Relaxed structures: I4/mmm Ba4As2O(001) on P-3m1 BaMg2P2(0001)

3 cells of Ba4As2O(001) on 5 of BaMg2P2(0001), with [1-10] along [1-100]; the film is strained by +3.7% and −0.2% in the plane and −0.9% along its normal. The learned potential PET-MAD placed the film on the substrate, for up to three pairs of terminations. DFT then relaxed up to 6 Å on each side of the interface, with the rest of the substrate held and the rest of the film rigid, and the same atoms of each slab alone.

The interface (18 As, 51 Ba, 30 Mg, 9 O and 30 P atoms), relaxed in r2SCAN+rVV10:
138
Lattice="0 7.5345 0 -10.8751 -3.7672 0 0 0 60.48" pbc="T T F"
Mg -8.706 -2.51 7.305
Mg -6.531 1.257 7.305
Mg -2.181 1.257 7.305
Mg -4.356 5.025 7.305
Mg -0.006 5.025 7.305
P -6.529 -1.256 7.857
P -8.704 2.511 7.857
P -4.354 2.511 7.857
P -0.004 2.511 7.857
P -2.179 6.279 7.857
Ba -10.874 -3.764 10.038
Ba -8.699 0.003 10.038
Ba -4.349 0.003 10.038
Ba -6.524 3.77 10.038
Ba -2.174 3.77 10.038
P -8.7 -2.511 12.123
P -6.525 1.256 12.123
P -2.175 1.256 12.123
P -4.35 5.023 12.123
P 0 5.023 12.123
Mg -6.525 -1.256 12.882
Mg -8.7 2.511 12.882
Mg -4.35 2.511 12.882
Mg 0 2.511 12.882
Mg -2.175 6.279 12.882
Mg -8.7 -2.511 14.739
Mg -6.525 1.256 14.739
Mg -2.175 1.256 14.739
Mg -4.35 5.023 14.739
Mg 0 5.023 14.739
P -6.525 -1.256 15.498
P -8.7 2.511 15.498
P -4.35 2.511 15.498
P 0 2.511 15.498
P -2.175 6.279 15.498
Ba -8.7 0 17.6
Ba -4.35 0 17.6
Ba 0 0 17.6
Ba -6.525 3.767 17.6
Ba -2.175 3.767 17.6
P -8.7 -2.511 19.701
P -6.525 1.256 19.701
P -2.175 1.256 19.701
P -4.35 5.023 19.701
P 0 5.023 19.701
Mg -6.525 -1.256 20.46
Mg -8.7 2.511 20.46
Mg -4.35 2.511 20.46
Mg 0 2.511 20.46
Mg -2.175 6.279 20.46
Mg -8.7 -2.511 22.318
Mg -6.525 1.256 22.318
Mg -2.175 1.256 22.318
Mg -4.35 5.023 22.318
Mg 0 5.023 22.318
P -6.525 -1.256 23.076
P -8.7 2.511 23.076
P -4.35 2.511 23.076
P 0 2.511 23.076
P -2.175 6.279 23.076
Ba -10.872 -3.741 25.092
Ba -8.702 0.026 25.093
Ba -4.35 -0.011 25.216
Ba -6.569 3.716 25.263
Ba -2.13 3.716 25.263
P -8.764 -2.355 27.323
P -10.808 1.413 27.323
P -6.507 1.156 27.37
P -2.191 1.155 27.371
P -4.349 4.994 27.376
Mg -6.528 -1.345 28.005
Mg -2.168 6.189 28.002
Mg -4.349 2.525 28.177
Mg -10.702 -3.675 28.409
Mg -8.872 0.09 28.411
Ba -7.526 3.126 29.74
Ba -1.174 3.126 29.741
Ba -4.345 -0.296 30.295
As -7.787 -0.631 30.714
As -0.899 6.905 30.715
As -4.347 3 30.85
Ba -9.813 -2.554 32.889
Ba -9.749 1.212 32.889
O -4.344 -0.606 33.018
Ba -6.175 5.032 33.042
Ba -2.512 5.035 33.041
Ba -6.185 1.293 33.199
Ba -2.503 1.293 33.201
O -7.99 3.16 33.193
O -0.699 3.16 33.19
As -7.968 -0.619 35.32
As -4.343 3.148 35.32
As -0.719 6.915 35.32
Ba -4.347 -0.616 36.001
Ba -7.972 3.151 36.001
Ba -0.722 3.151 36.001
Ba -7.972 -0.615 38.569
Ba -4.347 3.152 38.569
Ba -0.722 6.919 38.569
As -4.35 -0.617 39.252
As -7.975 3.15 39.252
As -0.725 3.15 39.252
Ba -9.782 -2.5 41.559
O -7.97 -0.615 41.558
Ba -9.784 1.268 41.559
Ba -6.157 1.267 41.559
Ba -2.533 1.268 41.559
O -4.345 3.153 41.558
Ba -6.158 5.035 41.559
Ba -2.532 5.034 41.559
O -0.72 6.92 41.558
As -4.343 -0.619 43.868
As -7.968 3.148 43.868
As -0.719 3.148 43.868
Ba -7.972 -0.616 44.549
Ba -4.347 3.151 44.549
Ba -0.722 6.918 44.549
Ba -4.347 -0.615 47.117
Ba -7.972 3.152 47.117
Ba -0.722 3.152 47.117
As -7.975 -0.617 47.8
As -4.35 3.15 47.8
As -0.725 6.918 47.8
Ba -9.783 -2.497 50.243
Ba -9.773 1.267 50.242
Ba -6.158 1.27 50.243
Ba -2.522 1.267 50.242
Ba -6.147 5.035 50.242
Ba -2.533 5.037 50.243
O -4.335 -0.615 50.605
O -7.96 3.152 50.605
O -0.71 3.152 50.605
As -7.959 -0.633 52.449
As -4.334 3.134 52.449
As -0.709 6.902 52.449
Ba -4.345 -0.595 53.165
Ba -7.97 3.173 53.165
Ba -0.72 3.173 53.165

The strained slab of I4/mmm Ba4As2O(001) alone (18 As, 36 Ba and 9 O atoms), relaxed in r2SCAN+rVV10:
63
Lattice="0 7.5345 0 -10.8751 -3.7672 0 0 0 38.4" pbc="T T F"
Ba -4.349 -0.708 7.662
Ba -7.939 3.007 7.654
Ba -0.734 3.37 7.653
As -7.959 -0.539 8.31
As -4.347 3.206 8.311
As -0.727 6.82 8.31
O -4.344 -0.616 10.209
O -7.966 3.146 10.199
O -0.72 3.172 10.2
Ba -9.795 -2.506 10.431
Ba -6.124 1.287 10.548
Ba -2.515 1.27 10.462
Ba -6.188 5.056 10.526
Ba -9.767 1.262 10.596
Ba -2.547 5.035 10.599
As -7.97 -0.612 12.97
As -4.345 3.155 12.97
As -0.719 6.922 12.97
Ba -4.348 -0.609 13.652
Ba -7.973 3.158 13.652
Ba -0.723 3.158 13.652
Ba -7.973 -0.609 16.219
Ba -4.348 3.159 16.219
Ba -0.723 6.926 16.219
As -4.351 -0.61 16.902
As -7.976 3.157 16.902
As -0.726 3.157 16.902
Ba -9.783 -2.493 19.21
O -7.971 -0.608 19.209
Ba -9.784 1.275 19.209
Ba -6.158 1.274 19.21
Ba -2.534 1.275 19.209
O -4.346 3.16 19.209
Ba -6.16 5.042 19.209
Ba -2.533 5.041 19.21
O -0.721 6.927 19.209
As -4.345 -0.612 21.519
As -7.97 3.155 21.519
As -0.719 3.155 21.519
Ba -7.973 -0.609 22.2
Ba -4.348 3.158 22.2
Ba -0.723 6.925 22.2
Ba -4.348 -0.609 24.768
Ba -7.973 3.159 24.768
Ba -0.723 3.159 24.768
As -7.976 -0.61 25.451
As -4.351 3.157 25.451
As -0.726 6.925 25.451
Ba -9.784 -2.49 27.894
Ba -9.773 1.274 27.893
Ba -6.159 1.277 27.894
Ba -2.523 1.274 27.893
Ba -6.149 5.041 27.893
Ba -2.534 5.044 27.894
O -4.336 -0.608 28.256
O -7.961 3.159 28.256
O -0.711 3.159 28.256
As -7.96 -0.626 30.1
As -4.335 3.141 30.1
As -0.71 6.909 30.1
Ba -4.346 -0.588 30.816
Ba -7.971 3.18 30.816
Ba -0.721 3.18 30.816
